Relaxed structures: P63/mmc Ta2AlC(0001) on I-4 ZnGa2Se4(100)

15 cells of Ta2AlC(0001) on 2 of ZnGa2Se4(100), with [25-70] along [001]; the film is strained by +1.3% and −2.9% in the plane and +1.0% along its normal. The learned potential PET-MAD placed the film on the substrate, for up to three pairs of terminations. DFT then relaxed up to 6 Å on each side of the interface, with the rest of the substrate held and the rest of the film rigid, and the same atoms of each slab alone.

The interface (30 Al, 30 C, 28 Ga, 56 Se, 60 Ta and 14 Zn atoms), relaxed in r2SCAN+rVV10:
218
Lattice="0 10.8763 0 -11.0653 0 0 0 0 46.08" pbc="T T F"
Se -9.617 1.269 6.643
Se -4.085 1.269 6.643
Se -6.957 4.161 6.745
Se -1.425 4.161 6.745
Ga -8.33 2.649 7.991
Ga -2.797 2.649 7.991
Zn -10.734 0.429 8.48
Zn -5.202 0.429 8.48
Ga -5.868 5.013 8.571
Ga -0.335 5.013 8.571
Se -6.955 6.917 9.51
Se -1.423 6.917 9.51
Se -9.601 9.426 9.556
Se -4.068 9.426 9.556
Se -6.941 1.496 9.712
Se -1.409 1.496 9.712
Se -9.66 3.945 9.701
Se -4.128 3.945 9.701
Zn -8.308 5.484 11.023
Zn -2.775 5.484 11.023
Ga -11.051 8.172 11.024
Ga -5.518 8.172 11.024
Ga -8.28 10.86 11.007
Ga -2.747 10.86 11.007
Se -9.728 1.426 12.322
Se -4.196 1.426 12.322
Se -6.837 4.01 12.35
Se -1.304 4.01 12.35
Se -9.628 6.887 12.495
Se -4.096 6.887 12.495
Se -7.004 9.427 12.461
Se -1.472 9.427 12.461
Zn -5.533 0 13.79
Zn 0 0 13.79
Ga -8.299 2.719 13.79
Ga -2.766 2.719 13.79
Ga -5.533 5.438 13.79
Ga 0 5.438 13.79
Se -6.97 6.887 15.085
Se -1.437 6.887 15.085
Se -9.594 9.427 15.119
Se -4.061 9.427 15.119
Se -9.771 3.989 15.227
Se -4.238 3.989 15.227
Se -6.862 1.449 15.261
Se -1.329 1.449 15.261
Ga -8.299 0 16.556
Ga -2.766 0 16.556
Zn -8.299 5.438 16.556
Zn -2.766 5.438 16.556
Ga -5.533 8.157 16.556
Ga 0 8.157 16.556
Se -9.736 1.449 17.851
Se -4.203 1.449 17.851
Se -6.828 3.989 17.886
Se -1.295 3.989 17.886
Se -9.628 6.887 18.028
Se -4.096 6.887 18.028
Se -7.004 9.427 17.993
Se -1.472 9.427 17.993
Zn -5.533 0 19.323
Zn 0 0 19.323
Ga -8.299 2.719 19.323
Ga -2.766 2.719 19.323
Ga -5.533 5.438 19.323
Ga 0 5.438 19.323
Se -4.084 9.29 20.511
Se -6.959 6.858 20.639
Se -1.439 6.919 20.565
Se -9.556 9.503 20.613
Se -1.326 1.432 20.797
Se -6.839 1.471 20.79
Se -9.751 4.004 20.781
Se -4.253 4.002 20.776
Ga -2.76 10.703 21.914
Zn -2.847 5.545 22.023
Ga -10.941 8.091 22.008
Ga -8.248 0.007 22.113
Ga -5.604 8.251 22.066
Zn -8.383 5.548 22.177
Se -4.325 1.079 23.133
Se -1.214 9.541 23.386
Se -1.39 4.265 23.538
Se -7.054 9.386 23.536
Se -9.393 1.561 23.621
Se -6.724 4.351 23.6
Se -9.79 6.862 23.592
Se -4.136 7.071 23.668
Ga -2.719 2.382 24.106
Ga -7.877 2.919 25.18
Ga -5.823 6.07 25.203
Zn -2.22 8.303 25.299
Zn -9.721 0.092 25.462
Ga -1.673 5.654 25.518
Se -6.363 0.625 25.725
Se -1.517 0.853 25.7
Se -4.253 3.445 25.752
Se -9.975 4.622 25.78
Ta -5.868 2.726 27.628
Ta -1.415 7.145 27.639
Ta -8.082 0.554 27.708
Ta -10.997 1.274 27.712
Ta -2.846 2.054 27.695
Ta -8.764 3.448 27.723
Ta -0.619 4.212 27.742
Ta -3.585 4.947 27.703
Ta -6.549 5.694 27.738
Ta -9.496 6.4 27.673
Ta -4.357 7.847 27.669
Ta -7.301 8.518 27.66
Ta -10.235 9.259 27.711
Ta -2.15 10.013 27.655
Ta -5.066 10.695 27.709
C -1.616 0.808 28.949
C -4.577 1.537 28.896
C -2.372 3.721 28.943
C -5.303 4.436 28.905
C -8.271 5.155 28.918
C -0.133 5.889 28.908
C -3.091 6.643 28.923
C -6.035 7.353 28.935
C -8.98 8.085 28.938
C -0.887 8.807 28.921
C -3.813 9.488 28.948
C -6.776 10.226 28.899
C -9.764 0.061 28.963
C -7.525 2.223 28.953
C -10.47 2.968 28.961
Ta -3.329 0.32 30.19
Ta -6.261 1.037 30.199
Ta -9.224 1.761 30.219
Ta -1.122 2.504 30.21
Ta -4.077 3.217 30.195
Ta -7.008 3.927 30.183
Ta -9.955 4.67 30.21
Ta -1.843 5.409 30.19
Ta -4.796 6.12 30.198
Ta -7.748 6.845 30.191
Ta -10.693 7.564 30.181
Ta -2.574 8.296 30.196
Ta -5.531 9.019 30.194
Ta -8.473 9.744 30.2
Ta -0.383 10.462 30.214
Al -7.968 0.55 32.438
Al -10.919 1.276 32.438
Al -2.805 2.001 32.438
Al -5.755 2.726 32.438
Al -8.706 3.451 32.438
Al -0.592 4.176 32.438
Al -3.542 4.901 32.438
Al -6.493 5.626 32.438
Al -9.444 6.351 32.438
Al -1.329 7.076 32.438
Al -4.28 7.801 32.438
Al -7.231 8.526 32.438
Al -10.182 9.251 32.438
Al -2.067 9.976 32.438
Al -5.018 10.702 32.438
Ta -3.316 0.316 34.678
Ta -6.266 1.041 34.678
Ta -9.217 1.766 34.678
Ta -1.103 2.491 34.678
Ta -4.053 3.216 34.678
Ta -7.004 3.941 34.678
Ta -9.955 4.666 34.678
Ta -1.84 5.391 34.678
Ta -4.791 6.116 34.678
Ta -7.742 6.841 34.678
Ta -10.693 7.567 34.678
Ta -2.578 8.292 34.678
Ta -5.529 9.017 34.678
Ta -8.479 9.742 34.678
Ta -0.365 10.467 34.678
C -9.72 0.077 35.956
C -1.606 0.802 35.956
C -4.556 1.527 35.956
C -7.507 2.252 35.956
C -10.458 2.977 35.956
C -2.343 3.702 35.956
C -5.294 4.427 35.956
C -8.245 5.152 35.956
C -0.13 5.878 35.956
C -3.081 6.603 35.956
C -6.032 7.328 35.956
C -8.983 8.053 35.956
C -0.868 8.778 35.956
C -3.819 9.503 35.956
C -6.769 10.228 35.956
Ta -8.008 0.563 37.217
Ta -10.959 1.288 37.217
Ta -2.844 2.013 37.217
Ta -5.795 2.738 37.217
Ta -8.745 3.463 37.217
Ta -0.631 4.188 37.217
Ta -3.582 4.913 37.217
Ta -6.532 5.639 37.217
Ta -9.483 6.364 37.217
Ta -1.369 7.089 37.217
Ta -4.319 7.814 37.217
Ta -7.27 8.539 37.217
Ta -10.221 9.264 37.217
Ta -2.106 9.989 37.217
Ta -5.057 10.714 37.217
Al -3.347 0.318 39.449
Al -6.298 1.042 39.449
Al -9.249 1.768 39.449
Al -1.134 2.493 39.449
Al -4.085 3.218 39.449
Al -7.036 3.943 39.449
Al -9.987 4.668 39.449
Al -1.872 5.393 39.449
Al -4.823 6.118 39.449
Al -7.774 6.843 39.449
Al -10.724 7.568 39.449
Al -2.61 8.293 39.449
Al -5.561 9.018 39.449
Al -8.511 9.743 39.449
Al -0.397 10.469 39.449

The strained slab of P63/mmc Ta2AlC(0001) alone (30 Al, 30 C and 60 Ta atoms), relaxed in r2SCAN+rVV10:
120
Lattice="0 10.8763 0 -11.0653 0 0 0 0 25.6" pbc="T T F"
Ta -8.049 0.593 6.962
Ta -11 1.318 6.962
Ta -2.885 2.043 6.962
Ta -5.836 2.768 6.962
Ta -8.787 3.493 6.962
Ta -0.672 4.218 6.962
Ta -3.623 4.943 6.962
Ta -6.574 5.668 6.962
Ta -9.524 6.393 6.962
Ta -1.41 7.118 6.962
Ta -4.361 7.843 6.962
Ta -7.311 8.568 6.962
Ta -10.262 9.294 6.962
Ta -2.148 10.019 6.962
Ta -5.098 10.744 6.962
C -9.752 0.099 8.172
C -1.638 0.824 8.172
C -4.588 1.549 8.172
C -7.539 2.274 8.172
C -10.49 2.999 8.172
C -2.375 3.724 8.172
C -5.326 4.449 8.172
C -8.277 5.175 8.172
C -0.162 5.9 8.172
C -3.113 6.625 8.172
C -6.064 7.35 8.172
C -9.015 8.075 8.172
C -0.9 8.8 8.172
C -3.851 9.525 8.172
C -6.802 10.25 8.172
Ta -3.341 0.332 9.443
Ta -6.292 1.057 9.443
Ta -9.243 1.782 9.443
Ta -1.128 2.507 9.443
Ta -4.079 3.232 9.443
Ta -7.03 3.957 9.443
Ta -9.981 4.682 9.443
Ta -1.866 5.407 9.443
Ta -4.817 6.132 9.443
Ta -7.768 6.857 9.443
Ta -10.718 7.582 9.443
Ta -2.604 8.307 9.443
Ta -5.555 9.033 9.443
Ta -8.505 9.758 9.443
Ta -0.391 10.483 9.443
Al -7.99 0.566 11.689
Al -10.941 1.291 11.689
Al -2.826 2.017 11.689
Al -5.777 2.741 11.689
Al -8.728 3.467 11.689
Al -0.613 4.192 11.689
Al -3.564 4.917 11.689
Al -6.515 5.642 11.689
Al -9.465 6.367 11.689
Al -1.351 7.092 11.689
Al -4.301 7.817 11.689
Al -7.252 8.542 11.689
Al -10.203 9.267 11.689
Al -2.088 9.992 11.689
Al -5.039 10.717 11.689
Ta -3.337 0.332 13.929
Ta -6.288 1.057 13.929
Ta -9.239 1.782 13.929
Ta -1.124 2.507 13.929
Ta -4.075 3.232 13.929
Ta -7.025 3.957 13.929
Ta -9.976 4.682 13.929
Ta -1.862 5.407 13.929
Ta -4.812 6.132 13.929
Ta -7.763 6.857 13.929
Ta -10.714 7.582 13.929
Ta -2.599 8.308 13.929
Ta -5.55 9.033 13.929
Ta -8.501 9.758 13.929
Ta -0.386 10.483 13.929
C -9.742 0.093 15.207
C -1.627 0.818 15.207
C -4.578 1.543 15.207
C -7.529 2.268 15.207
C -10.479 2.993 15.207
C -2.365 3.718 15.207
C -5.316 4.443 15.207
C -8.266 5.168 15.207
C -0.152 5.893 15.207
C -3.102 6.619 15.207
C -6.053 7.344 15.207
C -9.004 8.069 15.207
C -0.889 8.794 15.207
C -3.84 9.519 15.207
C -6.791 10.244 15.207
Ta -8.029 0.579 16.468
Ta -10.98 1.304 16.468
Ta -2.865 2.029 16.468
Ta -5.816 2.754 16.468
Ta -8.767 3.479 16.468
Ta -0.652 4.204 16.468
Ta -3.603 4.929 16.468
Ta -6.554 5.654 16.468
Ta -9.505 6.38 16.468
Ta -1.39 7.105 16.468
Ta -4.341 7.83 16.468
Ta -7.291 8.555 16.468
Ta -10.242 9.28 16.468
Ta -2.128 10.005 16.468
Ta -5.078 10.73 16.468
Al -3.369 0.333 18.7
Al -6.32 1.058 18.7
Al -9.27 1.784 18.7
Al -1.156 2.509 18.7
Al -4.106 3.234 18.7
Al -7.057 3.959 18.7
Al -10.008 4.684 18.7
Al -1.894 5.409 18.7
Al -4.844 6.134 18.7
Al -7.795 6.859 18.7
Al -10.746 7.584 18.7
Al -2.631 8.309 18.7
Al -5.582 9.034 18.7
Al -8.533 9.759 18.7
Al -0.418 10.485 18.7

The interface (30 Al, 30 C, 28 Ga, 56 Se, 60 Ta and 14 Zn atoms), relaxed in r2SCAN+rVV10:
218
Lattice="0 10.8763 0 -11.0653 0 0 0 0 46.08" pbc="T T F"
Se -9.617 1.269 6.688
Se -4.085 1.269 6.688
Se -6.957 4.161 6.79
Se -1.425 4.161 6.79
Ga -8.33 2.649 8.036
Ga -2.797 2.649 8.036
Zn -10.734 0.429 8.525
Zn -5.202 0.429 8.525
Ga -5.868 5.013 8.616
Ga -0.335 5.013 8.616
Se -6.955 6.917 9.555
Se -1.423 6.917 9.555
Se -9.601 9.426 9.601
Se -4.068 9.426 9.601
Se -9.66 3.945 9.746
Se -4.128 3.945 9.746
Se -6.941 1.496 9.757
Se -1.409 1.496 9.757
Zn -8.308 5.484 11.068
Zn -2.775 5.484 11.068
Ga -11.051 8.172 11.069
Ga -5.518 8.172 11.069
Ga -8.28 10.86 11.052
Ga -2.747 10.86 11.052
Se -9.728 1.426 12.367
Se -4.196 1.426 12.367
Se -6.837 4.01 12.395
Se -1.304 4.01 12.395
Se -9.628 6.887 12.54
Se -4.096 6.887 12.54
Se -7.004 9.427 12.506
Se -1.472 9.427 12.506
Zn -5.533 0 13.835
Zn 0 0 13.835
Ga -8.299 2.719 13.835
Ga -2.766 2.719 13.835
Ga -5.533 5.438 13.835
Ga 0 5.438 13.835
Se -6.97 6.887 15.13
Se -1.437 6.887 15.13
Se -9.594 9.427 15.164
Se -4.061 9.427 15.164
Se -6.862 1.449 15.307
Se -1.329 1.449 15.307
Se -9.771 3.989 15.272
Se -4.238 3.989 15.272
Ga -8.299 0 16.601
Ga -2.766 0 16.601
Zn -8.299 5.438 16.601
Zn -2.766 5.438 16.601
Ga -5.533 8.157 16.601
Ga 0 8.157 16.601
Se -9.736 1.449 17.896
Se -4.203 1.449 17.896
Se -6.828 3.989 17.931
Se -1.295 3.989 17.931
Se -7.004 9.427 18.038
Se -1.472 9.427 18.038
Se -9.628 6.887 18.073
Se -4.096 6.887 18.073
Zn -5.533 0 19.368
Zn 0 0 19.368
Ga -8.299 2.719 19.368
Ga -2.766 2.719 19.368
Ga -5.533 5.438 19.368
Ga 0 5.438 19.368
Se -6.976 6.936 20.61
Se -1.421 6.97 20.604
Se -4.062 9.322 20.625
Se -9.574 9.39 20.643
Se -6.861 1.441 20.839
Se -1.328 1.424 20.837
Se -9.781 3.991 20.801
Se -4.227 4.014 20.809
Ga -2.678 10.687 22.046
Zn -8.42 5.59 22.071
Zn -2.861 5.616 22.07
Ga -5.542 8.141 22.138
Ga -11.053 8.194 22.13
Ga -8.237 10.779 22.094
Se -4.224 1.204 23.211
Se -6.824 4.169 23.227
Se -1.189 4.326 23.288
Se -9.857 1.163 23.374
Se -6.902 9.437 23.617
Se -4.209 6.901 23.714
Se -9.687 6.978 23.675
Se -1.359 9.43 23.662
Ga -2.637 2.671 24.171
Ga -8.38 2.766 24.297
Ga -0.561 6.031 25.022
Ga -5.867 5.568 25.067
Zn -5.013 10.567 25.071
Zn -10.329 10.345 25.279
Se -4.216 3.706 25.674
Se -6.976 1.401 25.765
Se -1.145 1.749 25.85
Se -9.555 4.218 26.005
Al -1.103 6.633 27.535
Al -9.928 8.873 27.507
Al -4.663 10.175 27.547
Al -5.413 2.305 27.614
Al -6.19 5.325 27.626
Al -3.943 7.342 27.635
Al -7.002 8.078 27.604
Al -7.729 0.055 27.67
Al -10.552 0.687 27.734
Al -8.284 2.905 27.718
Al -0.348 3.526 27.693
Al -3.215 4.505 27.703
Al -9.026 6.164 27.651
Al -1.78 9.39 27.68
Al -2.531 1.408 27.779
Ta -5.959 0.549 29.823
Ta -3.732 2.727 29.844
Ta -6.678 3.488 29.806
Ta -1.521 4.913 29.812
Ta -10.406 7.102 29.815
Ta -5.223 8.529 29.834
Ta -8.9 1.296 29.854
Ta -0.78 1.988 29.904
Ta -9.639 4.21 29.912
Ta -4.48 5.643 29.854
Ta -7.435 6.383 29.87
Ta -2.263 7.781 29.907
Ta -8.201 9.267 29.851
Ta -0.066 9.964 29.878
Ta -3.011 10.662 29.878
C -1.31 0.31 31.137
C -4.255 1.042 31.102
C -7.19 1.788 31.09
C -10.143 2.508 31.126
C -2.036 3.226 31.114
C -4.986 3.944 31.101
C -7.928 4.683 31.112
C -10.903 5.416 31.107
C -2.778 6.097 31.125
C -5.729 6.862 31.119
C -8.693 7.584 31.113
C -0.56 8.293 31.141
C -3.526 9.004 31.133
C -6.474 9.754 31.095
C -9.419 10.487 31.126
Ta -7.705 0.096 32.367
Ta -10.653 0.818 32.388
Ta -2.554 1.534 32.378
Ta -5.497 2.267 32.36
Ta -8.433 2.994 32.382
Ta -0.339 3.723 32.377
Ta -3.288 4.435 32.377
Ta -6.238 5.168 32.37
Ta -9.191 5.904 32.376
Ta -1.073 6.605 32.392
Ta -4.031 7.335 32.391
Ta -6.974 8.075 32.379
Ta -9.926 8.795 32.387
Ta -1.815 9.506 32.399
Ta -4.767 10.235 32.371
Al -6.019 0.584 34.626
Al -8.97 1.309 34.626
Al -0.855 2.034 34.626
Al -3.806 2.759 34.626
Al -6.757 3.484 34.626
Al -9.707 4.209 34.626
Al -1.593 4.934 34.626
Al -4.543 5.659 34.626
Al -7.494 6.384 34.626
Al -10.445 7.109 34.626
Al -2.33 7.834 34.626
Al -5.281 8.559 34.626
Al -8.232 9.284 34.626
Al -0.117 10.01 34.626
Al -3.068 10.735 34.626
Ta -7.719 0.096 36.844
Ta -10.67 0.821 36.844
Ta -2.555 1.546 36.844
Ta -5.506 2.271 36.844
Ta -8.457 2.996 36.844
Ta -0.342 3.721 36.844
Ta -3.293 4.446 36.844
Ta -6.244 5.171 36.844
Ta -9.195 5.896 36.844
Ta -1.08 6.621 36.844
Ta -4.031 7.346 36.844
Ta -6.982 8.072 36.844
Ta -9.932 8.796 36.844
Ta -1.818 9.522 36.844
Ta -4.768 10.247 36.844
C -1.316 0.333 38.126
C -4.267 1.058 38.126
C -7.217 1.784 38.126
C -10.168 2.509 38.126
C -2.054 3.234 38.126
C -5.004 3.959 38.126
C -7.955 4.684 38.126
C -10.906 5.409 38.126
C -2.791 6.134 38.126
C -5.742 6.859 38.126
C -8.693 7.584 38.126
C -0.578 8.309 38.126
C -3.529 9.034 38.126
C -6.48 9.759 38.126
C -9.43 10.485 38.126
Ta -5.985 0.576 39.413
Ta -8.935 1.301 39.413
Ta -0.821 2.026 39.413
Ta -3.772 2.752 39.413
Ta -6.722 3.477 39.413
Ta -9.673 4.202 39.413
Ta -1.558 4.927 39.413
Ta -4.509 5.652 39.413
Ta -7.46 6.377 39.413
Ta -10.411 7.102 39.413
Ta -2.296 7.827 39.413
Ta -5.247 8.552 39.413
Ta -8.198 9.277 39.413
Ta -0.083 10.002 39.413
Ta -3.034 10.727 39.413

The strained slab of P63/mmc Ta2AlC(0001) alone (30 Al, 30 C and 60 Ta atoms), relaxed in r2SCAN+rVV10:
120
Lattice="0 10.8763 0 -11.0653 0 0 0 0 25.6" pbc="T T F"
Al -7.654 0.065 6.899
Al -10.606 0.79 6.9
Al -2.491 1.515 6.9
Al -5.441 2.24 6.9
Al -8.393 2.966 6.899
Al -0.278 3.691 6.9
Al -3.229 4.416 6.9
Al -6.179 5.141 6.9
Al -9.13 5.866 6.9
Al -1.015 6.591 6.9
Al -3.966 7.316 6.9
Al -6.917 8.041 6.899
Al -9.868 8.766 6.899
Al -1.753 9.491 6.9
Al -4.704 10.217 6.9
Ta -5.951 0.554 9.145
Ta -8.902 1.279 9.145
Ta -0.787 2.004 9.145
Ta -3.738 2.73 9.145
Ta -6.689 3.455 9.145
Ta -9.639 4.18 9.145
Ta -1.525 4.905 9.145
Ta -4.475 5.63 9.145
Ta -7.426 6.355 9.145
Ta -10.377 7.08 9.145
Ta -2.262 7.805 9.145
Ta -5.213 8.53 9.145
Ta -8.164 9.255 9.145
Ta -0.049 9.98 9.145
Ta -3 10.706 9.145
C -1.295 0.319 10.408
C -4.246 1.045 10.408
C -7.197 1.77 10.408
C -10.147 2.495 10.408
C -2.033 3.22 10.408
C -4.984 3.945 10.408
C -7.934 4.67 10.408
C -10.885 5.395 10.408
C -2.77 6.12 10.408
C -5.721 6.845 10.408
C -8.672 7.57 10.408
C -0.557 8.295 10.408
C -3.508 9.021 10.408
C -6.459 9.745 10.408
C -9.41 10.471 10.408
Ta -7.702 0.083 11.672
Ta -10.652 0.808 11.672
Ta -2.538 1.533 11.672
Ta -5.489 2.258 11.672
Ta -8.439 2.983 11.672
Ta -0.325 3.708 11.672
Ta -3.276 4.434 11.672
Ta -6.226 5.159 11.672
Ta -9.177 5.884 11.672
Ta -1.062 6.609 11.672
Ta -4.013 7.334 11.672
Ta -6.964 8.059 11.672
Ta -9.915 8.784 11.672
Ta -1.8 9.509 11.672
Ta -4.751 10.234 11.672
Al -6.005 0.573 13.914
Al -8.955 1.298 13.914
Al -0.841 2.023 13.914
Al -3.791 2.748 13.914
Al -6.742 3.474 13.914
Al -9.693 4.199 13.914
Al -1.578 4.924 13.914
Al -4.529 5.649 13.914
Al -7.48 6.374 13.914
Al -10.431 7.099 13.914
Al -2.316 7.824 13.914
Al -5.267 8.549 13.914
Al -8.218 9.274 13.914
Al -0.103 9.999 13.914
Al -3.054 10.724 13.914
Ta -7.705 0.085 16.132
Ta -10.656 0.81 16.132
Ta -2.541 1.535 16.132
Ta -5.492 2.26 16.132
Ta -8.443 2.986 16.132
Ta -0.328 3.711 16.132
Ta -3.279 4.436 16.132
Ta -6.23 5.161 16.132
Ta -9.18 5.886 16.132
Ta -1.066 6.611 16.132
Ta -4.016 7.336 16.132
Ta -6.967 8.061 16.132
Ta -9.918 8.786 16.132
Ta -1.803 9.511 16.132
Ta -4.754 10.236 16.132
C -1.302 0.323 17.413
C -4.252 1.048 17.413
C -7.203 1.773 17.413
C -10.154 2.498 17.413
C -2.039 3.223 17.413
C -4.99 3.948 17.413
C -7.941 4.673 17.413
C -10.892 5.399 17.413
C -2.777 6.124 17.413
C -5.728 6.849 17.413
C -8.678 7.574 17.413
C -0.564 8.299 17.413
C -3.515 9.024 17.413
C -6.465 9.749 17.413
C -9.416 10.474 17.413
Ta -5.97 0.566 18.701
Ta -8.921 1.291 18.701
Ta -0.806 2.016 18.701
Ta -3.757 2.741 18.701
Ta -6.708 3.466 18.701
Ta -9.659 4.191 18.701
Ta -1.544 4.916 18.701
Ta -4.495 5.641 18.701
Ta -7.446 6.367 18.701
Ta -10.397 7.092 18.701
Ta -2.282 7.817 18.701
Ta -5.233 8.542 18.701
Ta -8.183 9.267 18.701
Ta -0.069 9.992 18.701
Ta -3.02 10.717 18.701
